Relaxed surfaces of Ho6CaSe8 (Fm-3m)

Miller indices refer to the conventional cell with roughly a = 11.4 Å. A slab's termination, or an adsorbate's site, needn't be the most stable one. Unless it was free, the lattice is the bulk crystal's, which may come from another functional.

A (100) slab (2 Ca, 12 Ho and 16 Se atoms), relaxed in r2SCAN with the first 15 atoms held:
30
Lattice="8.0625 0 0 0 8.0625 0 0 0 23.9412" pbc="T T F"
Se 4.031 0 10.521
Ho 2.016 2.016 10.521
Ho 6.047 2.016 10.521
Se 0 4.031 10.521
Se 4.031 4.031 10.471
Ho 2.016 6.047 10.521
Ho 6.047 6.047 10.521
Se 0 0 10.57
Ho 4.031 0 13.371
Se 1.981 1.981 13.371
Se 6.082 1.981 13.371
Ho 0 4.031 13.371
Ca 4.031 4.031 13.371
Se 1.981 6.082 13.371
Se 6.082 6.082 13.371
Se 2.026 2.026 7.637
Se 6.037 2.026 7.637
Se 2.026 6.037 7.637
Se 6.037 6.037 7.637
Ca 0 0 7.656
Ho 4.031 0 7.832
Ho 0 4.031 7.832
Ho 1.989 1.989 16.04
Ho 6.073 1.989 16.04
Ho 1.989 6.073 16.04
Ho 6.073 6.073 16.04
Se 4.031 0 16.394
Se 0 4.031 16.394
Se 4.031 4.031 16.416
Se 0 0 16.625
